Relaxed point defects in YOs2Si2 (I4/mmm)

Each is one defect in a periodic cell, named by the atoms that it adds and removes. Nearby atoms may have rearranged, and its site needn't be the most stable one. Unless it was free, the lattice is the bulk crystal's, which may come from another functional.

One Y vacancy (Os20Si20Y9), relaxed in r2SCAN:
49
Lattice="-8.3275 4.1638 0 -4.1638 -8.3275 0 4.1638 0 9.6213" pbc="T T T"
Y -8.336 -4.158 0.004
Y -4.17 -4.176 0.001
Y -8.321 0.012 -0.001
Si -6.237 -6.257 1.243
Si -10.423 -2.091 1.243
Si -2.071 -2.075 1.246
Si -6.256 2.093 1.243
Si -6.246 -2.082 1.253
Os -4.166 -6.274 2.413
Os -10.441 -4.163 2.413
Os -6.252 -4.168 2.396
Os -2.084 -4.164 2.397
Os -8.334 -2.069 2.397
Os -4.159 -2.09 2.402
Os 0 -2.056 2.416
Os -6.238 0.005 2.396
Os -2.052 -0.002 2.413
Os -4.165 2.079 2.393
Si -8.347 -4.16 3.534
Si -4.169 -4.184 3.553
Si -8.326 0.018 3.553
Si -4.142 -0.001 3.551
Si 0.001 -0.002 3.593
Y -2.088 -6.234 4.81
Y -6.24 -2.074 4.794
Y -2.087 -2.089 4.827
Y -6.239 2.07 4.811
Y -2.082 2.082 4.811
Si -8.328 -4.162 6.028
Si -4.186 -4.162 6.07
Si -0.002 -4.182 6.068
Si -4.158 0.02 6.069
Si 0.019 -0.004 6.088
Os -4.163 -6.243 7.228
Os -6.275 -4.162 7.208
Os -2.09 -4.168 7.225
Os -8.328 -2.108 7.205
Os -4.169 -2.074 7.219
Os 0.006 -2.095 7.225
Os -6.244 0 7.224
Os -2.076 0.004 7.225
Os 2.113 -0.001 7.209
Os -4.161 2.11 7.209
Si -2.072 -6.257 8.378
Si -6.257 -2.089 8.375
Si -2.082 -2.082 8.369
Si 2.095 -2.073 8.378
Si -2.091 2.093 8.379
Y 0.009 -0.005 9.618

One Os vacancy (Os19Si20Y10), relaxed in r2SCAN:
49
Lattice="-8.3275 4.1638 0 -4.1638 -8.3275 0 4.1638 0 9.6213" pbc="T T T"
Y -4.157 -4.16 0.021
Y 0.002 0.003 0.032
Si -6.252 -2.069 1.242
Si -2.079 -2.08 1.237
Si -6.231 2.067 1.249
Si -6.186 -6.242 1.335
Si -10.471 -2.085 1.333
Os -10.398 -4.176 2.409
Os -6.248 -4.152 2.41
Os -2.07 -4.157 2.409
Os -8.345 -2.081 2.401
Os -4.164 -2.103 2.41
Os 0.005 -2.062 2.409
Os -6.245 -0.002 2.406
Os -2.09 -0.006 2.411
Os -4.141 2.08 2.414
Si -4.157 -4.225 3.489
Si 0.002 0.059 3.485
Si -8.323 -4.161 3.581
Si -8.313 0.007 3.566
Si -4.178 -0.011 3.571
Y -6.232 -6.245 4.795
Y -2.079 -6.247 4.792
Y -6.245 -2.071 4.831
Y -2.086 -2.081 4.832
Y -6.245 2.069 4.825
Si 0.009 0.017 6.043
Si -8.323 -4.159 6.068
Si -4.163 -4.18 6.054
Si 0.002 -4.166 6.066
Si -4.172 -0.003 6.073
Os -4.149 -6.247 7.227
Os -0.001 -6.245 7.226
Os -6.244 -4.167 7.225
Os -2.08 -4.171 7.22
Os -4.174 -2.093 7.22
Os 0.004 -2.074 7.206
Os -6.252 -0.004 7.236
Os -2.077 0.005 7.197
Os 2.087 0.01 7.219
Os -4.158 2.084 7.22
Si -2.067 -6.245 8.4
Si -6.258 -2.088 8.397
Si -2.081 -2.078 8.357
Si 2.083 -2.076 8.368
Si -2.074 2.076 8.372
Y -4.16 -4.168 9.609
Y -4.154 -0.008 9.606
Y -0.01 0.002 9.609

One Si vacancy (Os20Si19Y10), relaxed in r2SCAN:
49
Lattice="-8.3275 4.1638 0 -4.1638 -8.3275 0 4.1638 0 9.6213" pbc="T T T"
Y -8.368 -4.162 0.023
Y -8.307 0.048 0.037
Y -4.14 -0.014 0.045
Y -4.172 -4.22 0.054
Si -6.279 -6.198 1.203
Si -10.369 -2.035 1.197
Si -6.242 -2.084 1.267
Si -2.091 -2.062 1.29
Si -6.254 2.113 1.301
Os -6.258 -4.184 2.422
Os -2.089 -4.178 2.41
Os -10.538 -4.065 2.449
Os -8.33 -2.087 2.415
Os -4.162 -2.13 2.438
Os -0.013 -1.994 2.43
Os -6.228 0.006 2.425
Os -1.954 0.09 2.44
Os -4.164 2.078 2.415
Os -4.16 -6.69 2.496
Si -4.17 -4.297 3.531
Si -8.323 0.032 3.545
Si -8.367 -4.17 3.573
Si -4.122 -0.017 3.555
Y -2.064 -6.22 4.846
Y -6.238 -2.078 4.827
Y -2.083 -2.068 4.793
Y -6.253 2.093 4.792
Y -2.104 2.096 4.845
Si -8.332 -4.163 6.072
Si -4.16 -4.177 6.058
Si 0.002 -4.161 6.062
Si -4.163 0.002 6.066
Si -0.01 0.016 6.112
Os -4.17 -6.244 7.238
Os 0.004 -6.244 7.226
Os -6.247 -4.165 7.219
Os -2.079 -4.154 7.222
Os -4.152 -2.087 7.205
Os -0.006 -2.076 7.206
Os -6.245 0.01 7.219
Os -2.083 0.005 7.232
Os 2.076 0.005 7.219
Os -4.172 2.084 7.228
Si -2.085 -6.235 8.368
Si -6.23 -2.073 8.355
Si -2.079 -2.077 8.386
Si 2.067 -2.079 8.382
Si -2.087 2.083 8.392
Y -4.17 4.135 9.565
